Relaxed structures from a DFT study of interstitial H near the interface of amorphous HfO2 on amorphous In2O3

They can include metastable forms and reference structures, such as a clean host or a free molecule. Learned potentials proposed many of the starting structures, and made any amorphous part.

A periodic cell (HHf40In52O158, charge -1), relaxed in r2SCAN:
251
Lattice="11 0 0 0 11 0 0 0 26.2338" pbc="T T T"
O 7.774 3.667 0.014
O 9.512 7.131 0.244
Hf 7.691 8.115 0.231
O 5.778 9.386 0.314
O 10.932 4.557 0.446
Hf 5.747 5.356 0.404
In 1.822 5.614 0.488
O 4.005 6.297 0.512
In 9.767 0.205 0.649
O 0.956 0.784 0.591
O 7.681 0.892 0.745
H 5.044 2.816 0.945
O 2.612 3.63 0.914
O 2.634 9.603 1.077
In 4.138 8.211 1.29
In 5.692 0.286 1.445
In 0.715 2.858 1.402
O 8.663 9.36 1.647
O 3.719 1.077 1.714
O 6.709 7.044 1.657
O 9.856 1.954 1.937
In 10.765 8.265 1.858
O 1.562 7.161 2.01
In 7.889 2.82 2.11
O 5.713 4.572 2.239
In 2.067 0.075 2.485
In 4.27 2.97 2.673
O 6.161 1.858 2.793
O 1.029 4.697 2.912
O 0.215 10.072 3.078
O 8.306 4.617 3.172
O 1.323 1.903 3.3
O 4.256 7.493 3.299
In 7.521 9.141 3.333
O 5.653 10.105 3.309
In 6.587 5.916 3.515
In 10.203 5.307 3.653
In 2.413 6.366 3.736
O 10.026 7.426 3.715
In 10.3 1.442 3.975
O 3.538 4.455 4.133
O 8.291 1.942 4.203
O 7.163 7.574 4.547
O 2.682 10.513 4.549
In 6.368 0.865 4.664
O 4.328 1.966 4.69
In 1.633 3.549 4.651
In 4.265 9.007 4.795
O 10.485 3.418 4.876
In 0.81 9.52 5.042
O 7.941 10.347 4.976
O 2.268 7.979 5.227
In 8.289 3.585 5.519
O 6.433 4.99 5.477
O 1.315 5.546 5.55
O 10.754 0.423 5.716
O 9.238 5.493 5.686
In 8.971 7.516 5.67
In 4.811 3.678 5.818
In 3.211 0.832 6.16
O 5.125 10.67 6.205
O 6.687 2.374 6.262
O 1.852 2.532 6.463
O 10.398 8.855 6.495
O 4.632 7.891 6.607
In 9.026 10.527 6.689
In 10.786 4.883 6.969
In 2.626 6.701 6.959
O 4.172 5.166 7.231
In 6.015 6.317 7.172
O 7.592 7.876 7.214
In 0.337 1.573 7.542
O 4.215 2.3 7.505
O 9.643 3.077 7.467
O 1.897 10.87 7.645
In 6.009 1.344 7.917
In 5.737 9.305 7.867
O 1.56 4.991 8.135
O 7.424 10.746 8.098
O 10.083 6.407 8.279
O 10.143 0.087 8.419
In 2.971 3.594 8.538
O 7.285 5.127 8.615
O 1.708 7.673 8.552
In 0.412 9.272 8.586
O 4.717 10.916 9.047
In 8.293 7.136 9.086
O 5.92 7.62 9.109
O 1.504 2.152 9.378
In 8.712 3.497 9.351
In 2.675 0.34 9.623
O 6.625 2.357 9.647
In 0.692 6.061 9.685
O 9.588 8.834 9.689
O 10.439 4.381 10.049
In 8.632 10.787 9.998
O 4.04 4.193 10.181
In 6.033 4.456 10.19
O 1.361 9.969 10.454
O 9.335 1.796 10.637
In 5.58 0.789 10.895
O 6.689 9.983 10.867
In 0.358 2.869 11.095
O 7.927 7.29 11.176
In 5.684 7.991 11.163
O 7.832 4.253 11.308
O 3.574 7.429 11.262
O 3.602 1.131 11.362
O 0.474 7.136 11.437
O 1.684 4.701 11.556
O 5.738 5.888 11.736
In 9.699 8.257 11.801
In 1.998 8.592 11.876
In 3.656 5.418 11.956
O 9.045 10.276 12.057
In 8.282 2.577 12.426
O 6.735 1.179 12.526
O 0.958 1.585 12.748
In 7.672 5.852 12.745
O 10.227 3.673 12.883
In 0.222 5.501 12.93
In 3.028 2.263 13.045
O 4.459 3.709 13.117
O 5.833 8.662 13.191
In 7.203 10.24 13.225
O 0.208 9.041 13.284
In 10.488 10.99 13.333
O 9.502 6.791 13.399
O 3.125 9.101 13.552
O 9.263 1.567 14.017
O 7.207 3.519 14.158
O 1.597 3.934 14.233
O 3.981 6.101 14.157
O 3.645 1.043 14.609
Hf 0.115 2.662 14.609
O 6.72 6.047 14.582
O 0.784 6.455 14.718
Hf 4.521 8.112 14.715
O 8.748 9.313 14.675
Hf 5.397 4.349 14.8
In 2.246 10.46 14.826
O 6.89 0.37 15.149
O 0.494 0.557 15.14
Hf 10.445 8.043 15.124
Hf 2.426 5.528 15.511
Hf 7.926 2.232 15.603
O 9.678 3.66 15.642
O 1.2 8.854 15.708
O 6.164 8.455 15.845
O 3.592 3.885 15.925
O 3.859 9.779 16.079
Hf 4.922 0.646 16.196
O 5.893 2.632 16.241
O 9.233 6.565 16.254
O 3.334 7.206 16.322
Hf 7.147 6.87 16.447
Hf 8.084 10.105 16.484
O 9.129 0.87 16.589
O 0.883 2.46 16.605
O 5.691 5.393 16.703
O 10.059 9.429 16.898
Hf 9.387 4.769 17.274
O 1.715 5.079 17.345
Hf 0.074 0.777 17.405
Hf 2.267 8.547 17.377
O 8.027 3.263 17.457
O 6.247 10.754 17.486
O 3.659 1.193 17.63
Hf 2.559 3.148 17.635
O 7.855 8.405 17.738
O 1.514 10.441 17.869
Hf 6.236 4.022 17.993
O 0.644 7.508 18.093
O 7.65 5.648 18.233
O 4.394 3.466 18.536
O 10.595 4.476 18.772
Hf 9.924 8.65 18.806
O 8.483 10.411 18.81
O 10.069 1.591 19.04
O 1.487 1.697 18.955
Hf 6.573 9.697 19.12
O 3.168 9.096 19.171
Hf 1.192 5.856 19.344
O 5.83 7.859 19.305
Hf 2.919 0.184 19.382
O 3.116 6.348 19.505
O 2.123 3.924 19.604
O 9.021 7.252 19.896
O 4.964 10.714 19.943
Hf 0.232 2.954 20.127
O 6.126 4.489 20.066
Hf 7.129 6.425 20.211
O 10.502 9.941 20.234
Hf 8.943 0.615 20.431
Hf 4.092 3.665 20.505
Hf 4.013 7.722 20.469
O 7.204 1.81 20.587
O 0.472 7.457 20.601
O 3.666 1.716 20.777
O 7.209 10.247 21.049
O 0.28 4.931 21.157
O 8.454 5.139 21.226
O 1.917 10.785 21.217
O 9.576 2.506 21.354
O 5.466 6.724 21.449
Hf 5.642 0.789 21.562
Hf 0.837 9.127 21.714
Hf 7.459 3.514 21.815
Hf 9.889 6.55 21.817
O 3.165 4.744 21.908
O 1.087 2.494 21.985
O 7.792 7.589 22.002
O 2.757 8.116 21.995
O 5.381 2.873 22.127
O 9.337 0.14 22.382
O 10.001 8.54 22.62
O 4.236 10.959 22.748
Hf 2.47 1.11 22.848
Hf 8.053 9.576 22.881
Hf 1.315 4.463 22.988
O 6.454 4.867 23.068
O 0.671 6.49 23.138
Hf 10.212 1.817 23.306
Hf 6.429 6.859 23.366
O 6.785 0.374 23.466
O 8.19 2.838 23.538
Hf 4.434 4.459 23.549
O 6.144 8.891 23.599
O 0.8 0.641 23.846
O 3.036 2.851 23.792
O 4.495 6.519 23.825
O 1.136 9.066 23.812
O 9.249 6.272 23.881
O 10.761 3.684 24.002
Hf 2.585 7.34 23.96
O 2.505 5.248 24.463
Hf 4.992 10.294 24.532
Hf 10.459 7.876 24.674
O 8.554 9 24.784
O 3.123 0.487 24.906
O 3.489 8.924 24.926
O 9.322 1.153 25.038
Hf 7.398 1.805 25.118
O 5.121 3.968 25.329
In 9.387 4.77 25.347
O 6.846 6.569 25.379
Hf 1.722 10.161 25.547
O 5.515 1.016 25.573
O 1.248 7.308 25.573
In 3.697 2.278 25.928
O 10.834 9.466 26.212

A periodic cell (HHf40In52O158, net moment 1 μB), relaxed in r2SCAN:
251
Lattice="11 0 0 0 11 0 0 0 26.2338" pbc="T T T"
O 9.555 7.13 0.223
Hf 7.686 8.116 0.239
O 5.789 9.352 0.239
O 0.019 4.58 0.408
Hf 5.851 5.325 0.394
O 1.015 0.884 0.523
In 1.918 5.586 0.456
O 4.082 6.241 0.525
In 9.792 0.23 0.65
O 7.714 0.957 0.724
O 2.737 3.609 1
O 2.619 9.757 1.026
In 3.893 8.178 1.157
In 5.797 0.219 1.372
In 0.736 2.9 1.383
O 8.679 9.423 1.539
O 3.831 1.2 1.594
O 6.805 6.901 1.63
In 10.931 8.274 1.706
O 9.88 1.989 1.914
O 1.812 7.252 1.934
In 7.88 2.835 2.091
O 5.749 4.431 2.196
In 2.1 0.185 2.433
O 6.125 1.807 2.725
In 4.249 2.986 2.717
O 1.046 4.841 2.892
H 5.561 9.057 2.994
O 0.199 10.165 2.973
O 8.336 4.644 3.109
O 6.007 9.927 3.112
O 1.376 1.99 3.259
O 4.332 7.738 3.269
In 6.651 5.912 3.513
O 10.059 7.587 3.545
In 8.137 9.03 3.46
In 10.188 5.42 3.603
In 2.463 6.415 3.735
In 10.307 1.491 3.947
O 8.269 2 4.145
O 3.558 4.529 4.136
O 2.647 10.566 4.491
In 1.625 3.627 4.631
O 7.367 7.536 4.581
In 6.397 0.892 4.651
O 4.338 1.994 4.668
O 10.498 3.441 4.817
In 0.738 9.555 4.947
In 4.127 9.018 4.953
O 7.977 10.443 4.952
O 2.204 8.009 5.208
In 8.292 3.595 5.51
O 6.427 5.022 5.479
O 1.3 5.589 5.548
O 9.29 5.481 5.59
O 10.754 0.459 5.679
In 4.813 3.7 5.828
In 8.994 7.417 6.037
In 3.187 0.871 6.141
O 5.096 10.639 6.105
O 6.684 2.378 6.249
O 1.838 2.584 6.437
O 10.372 8.92 6.47
O 4.533 7.889 6.706
In 9.011 10.597 6.693
In 10.789 4.829 6.942
In 2.566 6.708 6.982
O 4.12 5.16 7.233
In 5.932 6.315 7.246
O 7.46 7.921 7.307
O 9.596 3.077 7.424
In 0.34 1.594 7.53
O 4.2 2.319 7.483
O 1.889 10.912 7.637
In 5.999 1.386 7.932
In 5.706 9.318 7.937
O 1.516 5.02 8.144
O 9.941 6.457 8.105
O 7.395 10.778 8.093
O 10.125 0.125 8.422
In 2.951 3.622 8.541
O 1.613 7.695 8.54
O 7.237 5.145 8.637
In 0.385 9.336 8.594
O 4.693 10.949 9.021
In 8.201 7.143 9.165
O 5.838 7.607 9.176
In 8.66 3.491 9.334
O 1.477 2.189 9.367
In 2.65 0.374 9.629
In 0.579 6.127 9.632
O 6.607 2.381 9.662
O 9.551 8.833 9.685
O 10.381 4.432 9.976
In 8.602 10.802 10.003
O 4.011 4.203 10.19
In 6.004 4.465 10.241
O 1.339 9.996 10.459
O 9.322 1.824 10.629
In 5.561 0.793 10.904
O 6.657 9.986 10.855
In 0.327 2.933 11.075
O 7.886 7.316 11.232
In 5.627 7.995 11.219
O 7.821 4.276 11.316
O 3.526 7.425 11.28
O 3.586 1.138 11.362
O 0.426 7.15 11.419
O 1.638 4.71 11.552
O 5.706 5.891 11.784
In 9.669 8.279 11.823
In 1.961 8.602 11.881
In 3.611 5.417 11.967
O 9.025 10.3 12.058
In 8.268 2.591 12.426
O 6.726 1.188 12.524
O 0.937 1.62 12.731
In 7.659 5.849 12.776
O 10.206 3.698 12.871
In 0.206 5.525 12.937
In 3.007 2.265 13.044
O 4.433 3.714 13.124
O 5.806 8.692 13.221
In 7.191 10.255 13.235
In 10.502 0.03 13.29
O 0.185 9.062 13.284
O 9.488 6.804 13.417
O 3.099 9.095 13.56
O 9.253 1.581 14.014
O 7.189 3.535 14.161
O 1.579 3.953 14.239
O 3.962 6.103 14.177
O 3.634 1.043 14.605
Hf 0.101 2.68 14.606
O 6.701 6.058 14.601
O 0.771 6.469 14.728
Hf 4.497 8.118 14.736
O 8.711 9.3 14.682
Hf 5.373 4.358 14.805
In 2.229 10.463 14.828
O 6.878 0.382 15.149
O 0.483 0.572 15.128
Hf 10.422 8.052 15.124
Hf 2.408 5.533 15.522
Hf 7.916 2.243 15.6
O 9.665 3.674 15.642
O 1.18 8.86 15.713
O 3.575 3.886 15.938
O 6.138 8.453 15.874
O 3.84 9.784 16.087
Hf 4.911 0.652 16.188
O 5.88 2.637 16.247
O 9.222 6.572 16.274
O 3.316 7.208 16.342
Hf 7.129 6.87 16.456
Hf 8.068 10.113 16.479
O 9.116 0.874 16.586
O 0.869 2.47 16.608
O 5.674 5.392 16.718
O 10.044 9.437 16.893
Hf 9.38 4.771 17.282
Hf 0.062 0.782 17.393
O 1.707 5.081 17.365
Hf 2.247 8.554 17.378
O 8.019 3.265 17.459
O 6.235 10.753 17.477
O 3.647 1.201 17.623
Hf 2.552 3.15 17.644
O 7.845 8.407 17.755
O 1.509 10.45 17.866
Hf 6.221 4.012 17.995
O 0.634 7.513 18.114
O 7.635 5.642 18.242
O 4.383 3.459 18.559
O 10.586 4.472 18.788
Hf 9.893 8.642 18.785
O 8.466 10.416 18.814
O 10.064 1.579 19.04
O 1.482 1.699 18.955
Hf 6.561 9.703 19.114
O 3.158 9.08 19.184
O 5.83 7.862 19.335
Hf 2.911 0.183 19.358
Hf 1.192 5.845 19.351
O 3.127 6.302 19.544
O 2.117 3.918 19.634
O 9.046 7.212 19.892
O 4.956 10.75 19.904
Hf 0.223 2.946 20.125
O 6.127 4.471 20.081
Hf 7.135 6.415 20.199
O 10.49 9.912 20.224
Hf 8.935 0.61 20.431
Hf 4.087 3.684 20.529
Hf 4.017 7.699 20.475
O 7.203 1.809 20.597
O 0.502 7.42 20.63
O 3.648 1.72 20.8
O 7.182 10.252 21.055
O 0.272 4.91 21.183
O 1.911 10.774 21.197
O 8.425 5.135 21.259
O 9.576 2.492 21.354
Hf 5.626 0.782 21.535
O 5.465 6.667 21.456
Hf 0.834 9.108 21.687
Hf 7.437 3.506 21.825
Hf 9.895 6.526 21.812
O 1.078 2.476 21.991
O 3.186 4.726 21.982
O 7.788 7.585 21.989
O 2.778 8.102 22.008
O 5.369 2.852 22.154
O 9.334 0.121 22.38
O 10.006 8.52 22.605
O 4.257 10.911 22.712
Hf 2.49 1.086 22.786
Hf 8.051 9.55 22.875
Hf 1.314 4.436 23.005
O 6.435 4.813 23.168
O 0.685 6.465 23.17
Hf 10.221 1.8 23.292
Hf 6.423 6.836 23.347
O 6.789 0.344 23.523
O 8.207 2.817 23.525
Hf 4.432 4.413 23.633
O 6.126 8.865 23.57
O 0.826 0.61 23.83
O 2.992 2.831 23.808
O 1.145 9.04 23.78
O 9.261 6.255 23.864
O 4.495 6.474 23.864
O 10.762 3.658 24.021
Hf 2.587 7.32 23.95
O 2.5 5.22 24.516
Hf 5.017 10.283 24.526
Hf 10.461 7.856 24.648
O 3.163 0.45 24.817
O 8.553 8.958 24.767
O 9.336 1.142 25.026
O 3.48 8.893 24.961
Hf 7.406 1.791 25.081
In 9.415 4.786 25.355
O 6.869 6.573 25.352
Hf 1.699 10.206 25.443
O 5.048 3.822 25.484
O 5.495 1.063 25.595
O 1.263 7.321 25.596
In 3.593 2.217 25.878
O 7.759 3.726 26.227
O 10.855 9.511 26.154

A periodic cell (HHf40In52O158, charge +1), relaxed in r2SCAN:
251
Lattice="11 0 0 0 11 0 0 0 26.2338" pbc="T T T"
O 10.905 9.497 0.011
H 5.314 8.793 0.057
O 5.999 9.478 0.109
Hf 7.853 8.039 0.241
O 9.639 7.13 0.289
O 10.932 4.551 0.424
Hf 5.608 5.539 0.367
O 1.039 0.868 0.545
In 1.781 5.598 0.459
O 3.881 6.467 0.476
In 9.79 0.2 0.63
O 7.686 0.832 0.731
O 2.668 3.68 0.988
O 2.777 9.818 1.065
In 5.669 0.351 1.403
In 0.71 2.89 1.417
O 3.745 1.313 1.588
O 6.641 7.103 1.632
In 3.521 8.072 1.669
O 8.687 9.343 1.677
O 9.863 1.937 1.898
In 10.744 8.333 1.917
In 7.904 2.846 2.053
O 5.503 4.643 2.134
O 1.611 7.254 2.116
In 2.093 0.2 2.473
O 6.067 2.031 2.629
In 4.166 3.077 2.726
O 0.988 4.778 2.929
O 8.216 4.695 3.038
O 0.226 10.148 3.073
O 5.616 10.182 3.203
O 1.315 1.957 3.291
In 7.445 9.158 3.309
In 6.487 5.92 3.476
O 4.221 7.407 3.499
In 10.101 5.292 3.63
O 10.069 7.415 3.728
In 10.222 1.384 3.925
In 2.273 6.334 3.925
O 8.198 1.976 4.097
O 3.445 4.454 4.227
O 7.158 7.565 4.503
O 2.676 10.52 4.489
In 6.317 0.92 4.571
O 4.331 1.96 4.657
O 10.375 3.376 4.735
In 1.507 3.556 4.704
In 4.216 9.005 4.915
O 7.899 10.405 4.915
In 0.79 9.577 5.075
O 2.212 8.007 5.329
O 6.398 4.976 5.428
In 8.275 3.552 5.541
O 1.231 5.53 5.641
O 10.693 0.436 5.691
O 9.227 5.465 5.699
In 8.95 7.496 5.65
In 4.78 3.674 5.842
In 3.192 0.831 6.149
O 6.663 2.351 6.235
O 5.081 10.632 6.161
O 1.81 2.501 6.454
O 10.35 8.86 6.474
O 4.604 7.868 6.684
In 8.965 10.509 6.666
In 10.721 4.926 7.111
In 2.626 6.698 7.064
In 6.021 6.294 7.173
O 7.576 7.856 7.197
O 4.177 5.155 7.263
O 9.604 3.067 7.412
In 0.308 1.545 7.548
O 4.189 2.292 7.482
O 1.864 10.841 7.593
In 5.988 1.332 7.897
In 5.723 9.286 7.914
O 7.387 10.73 8.078
O 1.579 5.005 8.171
O 10.1 6.494 8.345
O 10.101 0.065 8.395
In 2.959 3.571 8.574
O 7.283 5.11 8.596
O 1.707 7.683 8.628
In 0.347 9.225 8.6
O 4.692 10.906 9.012
In 8.262 7.144 9.111
O 5.947 7.592 9.136
In 8.671 3.439 9.338
O 1.498 2.119 9.365
In 2.647 0.295 9.596
O 6.617 2.347 9.617
O 9.543 8.843 9.716
In 0.72 6.043 9.762
O 10.459 4.308 9.886
In 8.611 10.779 10.007
O 4.04 4.153 10.21
In 6.03 4.463 10.19
O 1.322 9.962 10.454
O 9.324 1.775 10.633
O 6.678 9.973 10.836
In 5.574 0.769 10.876
In 0.343 2.877 11.079
O 7.918 7.277 11.207
In 5.685 7.972 11.193
O 3.595 1.084 11.329
O 7.842 4.244 11.283
O 3.569 7.418 11.271
O 1.649 4.737 11.514
O 0.453 7.152 11.477
O 5.734 5.865 11.756
In 9.678 8.261 11.836
In 1.994 8.596 11.88
In 3.646 5.407 11.969
O 9.031 10.284 12.076
In 8.272 2.571 12.422
O 6.719 1.177 12.51
O 0.974 1.612 12.741
O 10.225 3.686 12.844
In 7.685 5.823 12.758
In 3.06 2.211 13.01
In 0.228 5.511 12.977
O 4.43 3.704 13.129
O 5.83 8.679 13.201
In 7.199 10.252 13.241
In 10.502 0.013 13.318
O 0.207 9.063 13.304
O 9.501 6.787 13.428
O 3.123 9.091 13.562
O 9.277 1.586 14.013
O 7.207 3.531 14.144
O 1.571 3.997 14.232
O 3.986 6.103 14.172
O 3.664 1.029 14.599
Hf 0.129 2.683 14.6
O 6.721 6.055 14.585
O 0.796 6.49 14.748
Hf 4.528 8.116 14.727
O 8.737 9.306 14.689
Hf 5.392 4.357 14.802
In 2.252 10.457 14.831
O 6.905 0.391 15.146
O 0.511 0.577 15.135
Hf 10.454 8.063 15.133
Hf 2.432 5.547 15.529
Hf 7.943 2.253 15.6
O 9.69 3.686 15.629
O 1.21 8.867 15.736
O 3.589 3.89 15.931
O 6.171 8.458 15.861
O 3.867 9.789 16.095
Hf 4.938 0.657 16.189
O 5.907 2.648 16.245
O 9.254 6.58 16.28
O 3.352 7.216 16.344
Hf 7.162 6.874 16.438
Hf 8.095 10.12 16.48
O 9.144 0.883 16.586
O 0.892 2.486 16.603
O 5.706 5.399 16.708
O 10.07 9.444 16.901
Hf 9.416 4.779 17.279
Hf 0.093 0.793 17.391
O 1.739 5.099 17.379
Hf 2.294 8.567 17.39
O 8.052 3.278 17.456
O 6.265 10.756 17.471
O 3.672 1.219 17.619
Hf 2.577 3.162 17.642
O 7.862 8.411 17.763
O 1.543 10.46 17.876
Hf 6.253 4.026 17.993
O 0.676 7.534 18.145
O 7.666 5.655 18.239
O 4.407 3.494 18.55
O 10.615 4.491 18.799
Hf 9.923 8.655 18.79
O 8.496 10.422 18.817
O 10.091 1.589 19.042
O 1.505 1.713 18.952
Hf 6.59 9.71 19.112
O 3.188 9.079 19.218
Hf 2.936 0.199 19.354
Hf 1.224 5.863 19.365
O 5.858 7.874 19.379
O 2.136 3.93 19.644
O 3.174 6.286 19.586
O 9.101 7.203 19.897
O 4.988 10.789 19.869
Hf 0.246 2.962 20.123
O 6.159 4.499 20.077
Hf 7.176 6.426 20.193
O 10.517 9.912 20.244
Hf 8.964 0.618 20.428
Hf 4.105 3.737 20.514
Hf 4.049 7.698 20.513
O 7.239 1.842 20.585
O 0.559 7.432 20.673
O 3.682 1.762 20.772
O 7.204 10.276 21.054
O 0.3 4.937 21.202
O 1.939 10.79 21.202
O 8.45 5.159 21.293
O 9.602 2.506 21.361
Hf 5.649 0.837 21.476
O 5.512 6.666 21.501
Hf 0.875 9.121 21.715
Hf 7.478 3.521 21.844
Hf 9.932 6.551 21.829
O 1.104 2.494 21.989
O 3.219 4.772 21.996
O 7.842 7.62 21.989
O 5.397 2.895 22.143
O 2.828 8.104 22.064
O 9.352 0.133 22.38
O 10.054 8.538 22.638
O 4.268 10.967 22.656
Hf 2.491 1.118 22.776
Hf 8.078 9.564 22.878
Hf 1.355 4.471 23.012
O 6.493 4.815 23.209
O 0.692 6.486 23.237
Hf 10.249 1.797 23.288
Hf 6.506 6.844 23.358
O 6.795 0.38 23.501
O 8.255 2.829 23.549
Hf 4.48 4.431 23.62
O 6.164 8.881 23.57
O 0.846 0.605 23.826
O 3.017 2.867 23.798
O 1.188 9.05 23.829
O 9.261 6.268 23.9
O 10.816 3.645 24.021
O 4.584 6.474 23.957
Hf 2.678 7.353 24.023
Hf 5.036 10.398 24.418
O 2.524 5.251 24.527
Hf 10.534 7.855 24.67
O 3.168 0.498 24.806
O 8.614 8.955 24.786
O 3.573 8.979 24.93
O 9.364 1.112 25.023
Hf 7.441 1.766 25.107
In 9.386 4.676 25.266
O 6.907 6.574 25.392
O 4.995 3.931 25.528
Hf 1.754 10.21 25.478
O 5.481 1.126 25.597
O 1.337 7.376 25.646
In 3.558 2.292 25.866
O 7.83 3.581 26.203

A periodic cell (HHf40In52O158, charge -1), relaxed in r2SCAN:
251
Lattice="11 0 0 0 11 0 0 0 26.2338" pbc="T T T"
H 5.327 8.782 0.06
O 6.003 9.477 0.062
Hf 7.849 8.035 0.243
O 9.629 7.105 0.255
O 10.944 4.549 0.396
Hf 5.571 5.576 0.351
O 3.853 6.514 0.446
O 1.027 0.865 0.522
In 1.772 5.622 0.522
In 9.793 0.202 0.634
O 7.689 0.796 0.693
O 2.667 3.684 0.97
O 2.754 9.808 1.045
In 5.678 0.355 1.389
In 0.704 2.893 1.41
O 3.745 1.31 1.566
O 6.58 7.133 1.584
In 3.568 8.102 1.715
O 8.699 9.326 1.656
O 9.841 1.954 1.883
In 10.76 8.345 1.917
In 7.9 2.914 2.047
O 5.489 4.666 2.103
O 1.638 7.277 2.114
In 2.098 0.203 2.471
O 6.074 2.055 2.574
In 4.169 3.085 2.713
O 0.987 4.798 2.897
O 8.216 4.808 2.908
O 0.212 10.174 3.041
O 5.615 10.195 3.179
O 1.3 1.964 3.271
In 7.468 9.221 3.317
In 6.452 5.963 3.463
O 4.266 7.369 3.519
In 10.089 5.311 3.612
O 10.115 7.437 3.732
In 10.188 1.406 3.925
In 2.282 6.341 3.933
O 8.175 2.076 4.084
O 3.443 4.453 4.215
O 7.186 7.599 4.471
O 2.677 10.528 4.475
In 6.319 0.962 4.561
O 4.348 1.967 4.639
O 10.375 3.403 4.723
In 1.507 3.559 4.686
In 4.224 9.009 4.919
O 7.932 10.496 4.888
In 0.781 9.586 5.053
O 2.219 8.02 5.323
O 6.399 4.99 5.406
In 8.272 3.575 5.597
O 1.244 5.533 5.637
In 8.96 7.523 5.644
O 10.695 0.461 5.686
O 9.22 5.487 5.678
In 4.779 3.683 5.84
In 3.198 0.832 6.145
O 5.09 10.639 6.168
O 6.663 2.367 6.254
O 1.824 2.512 6.441
O 10.356 8.884 6.487
O 4.599 7.867 6.697
In 8.967 10.531 6.675
In 10.734 4.952 7.078
In 2.634 6.717 7.07
In 6.026 6.298 7.163
O 7.568 7.872 7.184
O 4.181 5.154 7.277
O 9.623 3.101 7.428
In 0.319 1.567 7.544
O 4.192 2.291 7.487
O 1.866 10.857 7.617
In 5.995 1.338 7.912
In 5.718 9.295 7.911
O 7.394 10.733 8.109
O 1.573 5.016 8.182
O 10.09 6.495 8.334
O 10.108 0.096 8.407
In 2.972 3.59 8.566
O 7.296 5.122 8.602
O 1.71 7.701 8.646
In 0.366 9.265 8.588
O 4.7 10.912 9.046
In 8.26 7.169 9.101
O 5.966 7.609 9.151
In 8.689 3.465 9.35
O 1.503 2.147 9.378
In 2.654 0.321 9.61
O 6.624 2.361 9.639
In 0.702 6.072 9.747
O 9.558 8.854 9.72
O 10.44 4.363 9.973
In 8.62 10.796 10.006
O 4.047 4.156 10.222
In 6.037 4.476 10.184
O 1.313 9.996 10.483
O 9.344 1.794 10.66
In 5.578 0.796 10.888
O 6.677 9.986 10.905
In 0.357 2.891 11.083
O 7.927 7.297 11.215
In 5.691 7.988 11.199
O 7.838 4.256 11.311
O 3.583 7.427 11.282
O 3.595 1.088 11.366
O 0.472 7.158 11.49
O 1.667 4.73 11.55
O 5.74 5.878 11.763
In 9.694 8.271 11.826
In 2.009 8.61 11.862
In 3.657 5.412 11.963
O 9.041 10.291 12.084
In 8.279 2.578 12.43
O 6.718 1.198 12.536
O 0.977 1.62 12.754
In 7.691 5.845 12.753
O 10.234 3.689 12.881
In 3.062 2.231 13.024
In 0.233 5.516 12.968
O 4.449 3.71 13.145
O 5.834 8.665 13.232
In 7.197 10.253 13.219
In 10.535 0.038 13.273
O 0.203 9.072 13.322
O 9.514 6.797 13.433
O 3.12 9.083 13.569
O 9.28 1.579 14.022
O 7.215 3.528 14.172
O 3.995 6.1 14.185
O 1.592 3.976 14.253
O 3.659 1.031 14.612
Hf 0.131 2.68 14.606
O 6.737 6.052 14.591
Hf 4.526 8.108 14.729
O 8.708 9.263 14.709
Hf 5.404 4.356 14.806
O 0.799 6.476 14.755
In 2.247 10.452 14.827
O 0.507 0.569 15.139
Hf 10.455 8.059 15.121
O 6.905 0.381 15.153
Hf 2.437 5.536 15.529
Hf 7.946 2.24 15.603
O 9.695 3.674 15.648
O 1.214 8.857 15.74
O 3.601 3.885 15.944
O 6.146 8.44 15.897
O 3.859 9.785 16.102
Hf 4.939 0.649 16.188
O 5.909 2.635 16.257
O 9.262 6.572 16.287
Hf 7.166 6.868 16.438
O 3.351 7.203 16.357
Hf 8.097 10.112 16.477
O 9.145 0.873 16.591
O 0.899 2.473 16.612
O 5.711 5.394 16.713
O 10.08 9.45 16.901
Hf 9.416 4.774 17.283
Hf 0.095 0.776 17.384
O 1.741 5.088 17.378
Hf 2.298 8.559 17.388
O 8.053 3.268 17.465
O 6.264 10.747 17.473
O 3.677 1.209 17.624
Hf 2.582 3.152 17.642
O 7.874 8.404 17.762
O 1.546 10.451 17.881
Hf 6.255 4.017 17.993
O 0.679 7.525 18.143
O 7.667 5.648 18.24
O 4.413 3.48 18.553
O 10.619 4.483 18.797
Hf 9.929 8.647 18.783
O 8.498 10.415 18.811
O 10.098 1.58 19.033
O 1.512 1.702 18.957
Hf 6.593 9.699 19.107
O 3.191 9.07 19.22
Hf 2.941 0.188 19.356
Hf 1.229 5.854 19.362
O 5.86 7.863 19.37
O 2.143 3.922 19.638
O 3.175 6.285 19.577
O 9.107 7.194 19.887
O 4.991 10.772 19.872
Hf 0.253 2.953 20.118
O 6.161 4.491 20.075
Hf 7.178 6.419 20.193
O 10.521 9.904 20.236
Hf 8.968 0.611 20.418
Hf 4.111 3.717 20.516
Hf 4.053 7.688 20.516
O 7.239 1.831 20.568
O 0.564 7.425 20.666
O 3.681 1.748 20.768
O 7.21 10.266 21.04
O 0.308 4.931 21.19
O 1.939 10.779 21.197
O 9.606 2.498 21.343
O 8.458 5.147 21.276
Hf 5.659 0.819 21.482
O 5.515 6.659 21.495
Hf 0.881 9.11 21.715
Hf 7.479 3.51 21.828
Hf 9.935 6.542 21.822
O 1.109 2.49 21.979
O 3.224 4.765 21.98
O 7.843 7.612 21.97
O 5.401 2.877 22.134
O 2.829 8.087 22.064
O 9.351 0.126 22.366
O 10.054 8.534 22.624
O 4.262 10.956 22.642
Hf 2.492 1.112 22.772
Hf 8.074 9.559 22.868
Hf 1.356 4.466 23.012
O 6.493 4.808 23.18
O 0.684 6.476 23.226
Hf 10.243 1.794 23.281
Hf 6.524 6.835 23.358
O 6.789 0.362 23.47
O 8.245 2.794 23.515
O 6.153 8.871 23.534
Hf 4.48 4.431 23.615
O 0.841 0.6 23.806
O 3.016 2.865 23.785
O 1.188 9.041 23.82
O 9.245 6.265 23.868
O 10.799 3.651 23.996
O 4.599 6.47 23.96
Hf 2.678 7.343 24.037
Hf 5.03 10.385 24.41
O 2.533 5.248 24.506
Hf 10.528 7.853 24.662
O 3.163 0.497 24.79
O 8.593 8.935 24.764
O 3.569 8.981 24.907
O 9.371 1.099 25.005
Hf 7.446 1.759 25.105
In 9.388 4.707 25.276
O 6.925 6.55 25.376
O 4.997 3.938 25.513
Hf 1.748 10.21 25.478
O 5.481 1.125 25.566
O 1.32 7.356 25.632
In 3.561 2.294 25.86
O 7.849 3.557 26.162
O 10.891 9.488 26.208
